Relaxed surfaces of CsMgSiTe3 (P-31m)

Miller indices refer to the conventional cell with roughly a = 7.1 Å, c = 9.7 Å. A slab's termination, or an adsorbate's site, needn't be the most stable one. Unless it was free, the lattice is the bulk crystal's, which may come from another functional.

A (0001) slab (4 Cs, 4 Mg, 4 Si and 12 Te atoms), relaxed in r2SCAN+rVV10:
24
Lattice="7.2563 0 0 -3.6282 6.2842 0 0 0 35.3669" pbc="T T F"
Cs 3.628 2.095 8.553
Te 1.126 2.147 11.129
Te -2.332 4.236 11.129
Te 1.206 6.186 11.129
Si 0 0 11.783
Mg 3.628 2.095 12.878
Mg 0 4.189 12.99
Si 0 0 14.091
Te 2.429 0.032 14.729
Te 6.014 2.087 14.729
Te 2.442 4.164 14.729
Cs 3.628 2.095 17.713
Cs 0 4.189 17.654
Te 1.186 2.12 20.638
Te -2.385 4.197 20.638
Te 1.199 6.252 20.638
Si 0 0 21.276
Mg 3.628 2.095 22.377
Mg 0 4.189 22.489
Si 0 0 23.584
Te 2.422 0.098 24.238
Te 5.96 2.048 24.238
Te 2.502 4.138 24.238
Cs 0 4.189 26.814

A (10-10) slab (4 Cs, 4 Mg, 4 Si and 12 Te atoms), relaxed in r2SCAN+rVV10:
24
Lattice="7.2563 0 0 0 9.4935 0 0 0 26.869" pbc="T T F"
Cs 0 4.747 7.884
Te 2.184 1.672 8.109
Te 5.072 7.822 8.109
Mg 0 0 8.92
Si 3.472 1.149 10.181
Si 3.784 8.345 10.181
Te 5.841 2.013 10.331
Te 1.415 7.48 10.331
Te 2.308 1.744 12.344
Te 4.948 7.75 12.344
Mg 0 0 12.527
Cs 0 4.747 12.521
Mg 3.628 0 14.342
Cs 3.628 4.747 14.348
Te 5.936 1.744 14.525
Te 1.32 7.75 14.525
Te 2.213 2.013 16.538
Te 5.043 7.48 16.538
Si 7.1 1.149 16.688
Si 0.156 8.345 16.688
Mg 3.628 0 17.948
Te 5.812 1.672 18.76
Te 1.444 7.822 18.76
Cs 3.628 4.747 18.985

A (10-11) slab (4 Cs, 4 Mg, 4 Si and 12 Te atoms), relaxed in r2SCAN+rVV10 with the first 12 atoms held:
24
Lattice="7.2563 0 0 3.6282 11.3849 0 0 0 27.1079" pbc="T T F"
Si 3.628 5.411 11.572
Te 4.842 1.79 11.696
Cs 7.256 9.562 11.807
Te 6.056 5.944 11.925
Mg 7.256 3.291 12.681
Te 1.214 0.643 13.43
Te 2.414 4.784 13.678
Mg 3.628 2.135 14.427
Te 8.457 10.867 15.183
Cs 7.256 7.249 15.301
Te 6.042 3.636 15.412
Si 7.256 0.015 15.536
Te 5.114 4.098 8.155
Cs 6.192 0.489 8.469
Mg 7.403 5.14 9.597
Te 1.459 2.715 9.869
Te 2.339 7.034 10.097
Si 3.808 3.536 10.221
Si 7.076 1.89 16.887
Te 4.917 9.778 17.011
Te 2.169 2.711 17.238
Mg 3.482 0.286 17.511
Cs 4.692 4.938 18.639
Te 5.77 1.328 18.953

A (20-21) slab (8 Cs, 8 Mg, 8 Si and 24 Te atoms), relaxed in r2SCAN+rVV10 with the first 22 atoms held:
48
Lattice="7.2563 0 0 3.6282 19.9998 0 0 0 30.4487" pbc="T T F"
Mg 7.256 6.38 12.739
Cs 3.628 1.215 13.236
Te 8.457 14.347 13.169
Te 2.414 8.082 13.31
Si 3.628 14.954 13.37
Si 3.628 17.148 14.096
Te 1.214 4.02 14.156
Cs 7.256 10.886 14.23
Te 6.056 17.755 14.297
Mg 3.628 5.722 14.727
Te 4.842 13.686 15.165
Te 6.042 7.428 15.284
Mg 7.256 15.393 15.721
Te 4.829 3.36 16.152
Cs 3.628 10.228 16.219
Te 9.671 17.094 16.293
Si 7.256 3.967 16.353
Si 7.256 6.16 17.079
Te 8.47 13.033 17.139
Cs 7.256 19.899 17.213
Te 2.428 6.768 17.28
Mg 3.628 14.734 17.71
Te 5.108 5.886 8.228
Te 2.242 9.228 9.217
Mg 7.32 7.335 9.367
Cs 6.252 2.49 9.498
Cs 7.331 12.28 9.99
Te 1.454 5.064 10.278
Si 3.82 5.922 10.37
Si 3.536 8.122 11.047
Te 4.931 15.01 11.185
Te 5.939 8.868 11.317
Mg 7.247 16.57 12.145
Te 4.968 4.684 12.246
Te 9.599 18.382 12.243
Te 1.285 2.732 18.206
Te 5.916 16.43 18.203
Mg 3.637 4.545 18.304
Te 4.945 12.246 19.132
Te 5.954 6.104 19.264
Si 7.349 12.993 19.401
Si 7.065 15.192 20.078
Te 9.43 16.05 20.171
Cs 3.553 8.835 20.458
Cs 4.632 18.625 20.95
Mg 3.565 13.779 21.082
Te 8.643 11.886 21.231
Te 5.776 15.229 22.221

A (0001) slab (6 Cs, 6 Mg, 6 Si and 18 Te atoms), relaxed in r2SCAN+rVV10 with the first 14 atoms held:
36
Lattice="7.2563 0 0 -3.6282 6.2842 0 0 0 44.8604" pbc="T T F"
Cs 3.628 2.095 17.683
Cs 0 4.189 17.683
Te 4.829 0 20.635
Te 1.214 2.102 20.635
Te -2.414 4.182 20.635
Si 0 0 21.275
Mg 3.628 2.095 22.43
Mg 0 4.189 22.43
Si 0 0 23.586
Te 2.428 0 24.225
Te -1.214 2.102 24.225
Te 2.414 4.182 24.225
Cs 3.628 2.095 27.177
Cs 0 4.189 27.177
Cs 3.628 2.095 8.552
Te 1.127 2.146 11.129
Te -2.333 4.235 11.129
Te 1.206 6.187 11.129
Si 0 0 11.785
Mg 3.628 2.095 12.88
Mg 0 4.189 12.987
Si 0 0 14.093
Te 2.429 0.021 14.729
Te 6.023 2.093 14.729
Te 2.432 4.17 14.729
Te 1.196 2.115 30.131
Te -2.395 4.191 30.131
Te 1.199 6.263 30.131
Si 0 0 30.768
Mg 3.628 2.095 31.873
Mg 0 4.189 31.98
Si 0 0 33.076
Te 2.422 0.097 33.731
Te 5.961 2.049 33.731
Te 2.501 4.138 33.731
Cs 0 4.189 36.308
